Relaxed crystal structures

RbCd(CO3)F (P-6), relaxed in r2SCAN:
{"group": "P-6", "cell": {"a": 5.213, "c": 4.548}, "sites": [["Rb", "1a", 0, 0, 0], ["Cd", "1d", "1/3", "2/3", 0.5], ["C", "1f", "2/3", "1/3", 0.5], ["O", "3k", 0.8769, 0.272, 0.5], ["F", "1c", "1/3", "2/3", 0]]}

TlPb(CO3)F (P-6m2), relaxed in r2SCAN:
{"group": "P-6m2", "cell": {"a": 5.34, "c": 4.844}, "sites": [["Tl", "1a", 0, 0, 0], ["Pb", "1d", "1/3", "2/3", 0.5], ["C", "1f", "2/3", "1/3", 0.5], ["O", "3k", 0.8061, 0.1939, 0.5], ["F", "1c", "1/3", "2/3", 0]]}

RbSn(CO3)F (P3m1), relaxed in PBE:
{"group": "P3m1", "cell": {"a": 5.285, "c": 5.19}, "sites": [["Rb", "1a", 0, 0, 0], ["Sn", "1b", "1/3", "2/3", 0.492], ["C", "1c", "2/3", "1/3", 0.5324], ["O", "3d", 0.8084, 0.1916, 0.5317], ["F", "1b", "1/3", "2/3", 0.8931]]}

CsSn(CO3)F (P-6m2), relaxed in PBE:
{"group": "P-6m2", "cell": {"a": 5.456, "c": 4.95}, "sites": [["Cs", "1a", 0, 0, 0], ["Sn", "1d", "1/3", "2/3", 0.5], ["C", "1f", "2/3", "1/3", 0.5], ["O", "3k", 0.8039, 0.1961, 0.5], ["F", "1c", "1/3", "2/3", 0]]}

CsSn(CO3)F (Cm), relaxed in r2SCAN:
{"group": "Cm", "cell": {"a": 9.011, "b": 5.3, "c": 5.512, "beta": 88.1}, "sites": [["Cs", "2a", 0, 0, 0], ["Sn", "2a", 0.6563, 0, 0.4786], ["C", "2a", 0.3546, 0, 0.5325], ["O", "2a", 0.2134, 0, 0.5364], ["O", "4b", 0.4303, 0.2081, 0.5288], ["F", "2a", 0.665, 0, 0.8453]]}

RbSr(CO3)F (P-6m2), relaxed in PBE:
{"group": "P-6m2", "cell": {"a": 5.367, "c": 4.841}, "sites": [["Rb", "1a", 0, 0, 0], ["Sr", "1d", "1/3", "2/3", 0.5], ["C", "1f", "2/3", "1/3", 0.5], ["O", "3k", 0.8063, 0.1937, 0.5], ["F", "1c", "1/3", "2/3", 0]]}
